Relaxed structures from a DFT study of gaseous MoMe2; name: dimethylmolybdenum

They can include metastable forms and fragments. An ion may have rearranged or come apart. Learned potentials proposed many of the starting structures.

The neutral form of MoMe2 (2 C, 6 H and 1 Mo atoms, quintet), relaxed in ωB97X-D3(BJ):
9
pbc="F F F"
Mo -0.419 0.341 -0.959
C 1.632 -0.087 -0.74
H 1.82 -1.14 -0.503
H 2.115 0.13 -1.707
H 2.116 0.533 0.022
C -1.629 0.085 0.747
H -1.348 0.752 1.57
H -1.624 -0.946 1.117
H -2.663 0.331 0.454

The cation of MoMe2 (2 C, 6 H and 1 Mo atoms, charge +1, quartet), relaxed in ωB97X-D3(BJ):
9
pbc="F F F"
Mo -0.416 0.388 -0.974
C 1.559 -0.081 -0.711
H 1.642 -1.139 -0.432
H 2.121 0.087 -1.639
H 1.98 0.551 0.08
C -1.567 0.089 0.693
H -1.208 0.741 1.5
H -1.494 -0.962 0.999
H -2.617 0.327 0.484

The anion of MoMe2 (2 C, 6 H and 1 Mo atoms, charge -1, sextet), relaxed in ωB97X-D3(BJ):
9
pbc="F F F"
Mo -0.001 0 -0.002
C 2.035 -0.051 -1.079
H 2.49 -1.056 -1.089
H 1.97 0.262 -2.136
H 2.783 0.614 -0.614
C -2.035 0.051 1.079
H -2.043 0.732 1.948
H -2.339 -0.937 1.467
H -2.86 0.385 0.426
